Relaxed surfaces of GdSn3 (Pm-3m)

Miller indices refer to the conventional cell with roughly a = 4.7 Å. A slab's termination, or an adsorbate's site, needn't be the most stable one. Unless it was free, the lattice is the bulk crystal's, which may come from another functional.

A (111) slab with N added as an adsorbate (8 Gd, 1 N and 24 Sn atoms, net moment 0.2 μB), relaxed in r2SCAN with the first 16 atoms held:
33
Lattice="6.6531 0 0 0 11.5234 0 0 0 23.5283" pbc="T T F"
Sn 1.596 2.912 6.375
Sn 5.057 2.912 6.375
Sn 0 5.669 6.38
Sn 1.731 8.674 6.375
Sn 4.922 8.674 6.375
Sn 3.327 11.431 6.38
Gd 3.327 5.755 6.663
Gd 0 11.517 6.663
Sn 1.713 0.988 9.094
Sn 4.94 0.988 9.094
Sn 3.327 3.78 9.093
Sn 1.614 6.75 9.094
Sn 5.039 6.75 9.094
Sn 0 9.541 9.093
Gd 0 3.841 9.307
Gd 3.327 9.602 9.307
Gd 3.327 1.928 11.716
Gd 0 7.669 11.734
Sn 0 1.92 11.821
Sn 3.327 7.697 11.898
Sn 1.708 10.55 11.924
Sn 4.945 10.55 11.924
Sn 1.609 4.747 12.007
Sn 5.044 4.747 12.007
Gd 0 0.082 14.354
Gd 3.327 5.839 14.532
Sn 0 5.765 14.589
Sn 1.593 8.702 14.617
Sn 5.06 8.702 14.617
Sn 3.327 11.515 14.556
Sn 1.65 2.911 14.778
Sn 5.004 2.911 14.778
N 3.327 3.897 15.527

A (111) slab (8 Gd and 24 Sn atoms), relaxed in r2SCAN with the first 16 atoms held:
32
Lattice="6.6531 0 0 0 11.5234 0 0 0 23.5283" pbc="T T F"
Sn 1.596 2.912 6.375
Sn 5.057 2.912 6.375
Sn 0 5.669 6.38
Sn 1.731 8.674 6.375
Sn 4.922 8.674 6.375
Sn 3.327 11.431 6.38
Gd 3.327 5.755 6.663
Gd 0 11.517 6.663
Sn 1.713 0.988 9.094
Sn 4.94 0.988 9.094
Sn 3.327 3.78 9.093
Sn 1.614 6.75 9.094
Sn 5.039 6.75 9.094
Sn 0 9.541 9.093
Gd 0 3.841 9.307
Gd 3.327 9.602 9.307
Gd 3.331 1.945 11.718
Gd 6.643 7.696 11.717
Sn 0 2.003 11.914
Sn 1.613 4.793 11.935
Sn 3.322 7.767 11.914
Sn 1.705 10.562 11.937
Sn 4.925 10.557 11.94
Sn 5.049 4.793 11.951
Gd 6.631 0.081 14.358
Gd 3.308 5.847 14.359
Sn 3.306 0.171 14.637
Sn 1.714 2.922 14.629
Sn 4.903 2.934 14.649
Sn 6.628 5.935 14.64
Sn 1.58 8.692 14.631
Sn 5.039 8.694 14.643
